Relaxed crystal structures

PuCu4Al (Cmmm), relaxed in r2SCAN:
{"group": "Cmmm", "cell": {"a": 5.156, "b": 8.802, "c": 4.065}, "sites": [["Pu", "2a", 0, 0, 0], ["Cu", "4f", 0.25, 0.25, 0.5], ["Cu", "4i", 0, 0.3316, 0], ["Al", "2c", 0.5, 0, 0.5]]}

FeGa4Al (I4/mcm), relaxed in r2SCAN:
{"group": "I4/mcm", "cell": {"a": 6.287, "c": 9.59}, "sites": [["Fe", "4a", 0, 0, 0.25], ["Ga", "16l", 0.1541, 0.6541, 0.1446], ["Al", "4c", 0, 0, 0]]}

Fe4AlGe (P3m1), relaxed in r2SCAN:
{"group": "P3m1", "cell": {"a": 4.083, "c": 5.011}, "sites": [["Al", "1a", 0, 0, 0], ["Fe", "1b", "1/3", "2/3", 0.1797], ["Ge", "1c", "2/3", "1/3", 0.3723], ["Fe", "1a", 0, 0, 0.5061], ["Fe", "1b", "1/3", "2/3", 0.6988], ["Fe", "1c", "2/3", "1/3", 0.8663]]}
